Relaxed crystal structures

Cu6FeSnS8 (F-43m), relaxed in r2SCAN:
{"group": "F-43m", "cell": {"a": 10.567}, "sites": [["Cu", "24f", 0.2439, 0, 0], ["Fe", "4c", 0.25, 0.25, 0.25], ["Sn", "4d", 0.75, 0.75, 0.75], ["S", "16e", 0.1263, 0.1263, 0.1263], ["S", "16e", 0.6182, 0.6182, 0.6182]]}

Cu6Fe2SnS8 (P-4m2), relaxed in r2SCAN:
{"group": "P-4m2", "cell": {"a": 7.555, "c": 5.341}, "sites": [["Cu", "2g", 0, 0.5, 0.5035], ["Cu", "4h", 0.2515, 0.2515, 0], ["Fe", "1a", 0, 0, 0], ["Fe", "1d", 0, 0, 0.5], ["Sn", "1c", 0.5, 0.5, 0.5], ["S", "4j", 0.2427, 0, 0.251], ["S", "4k", 0.2358, 0.5, 0.242]]}
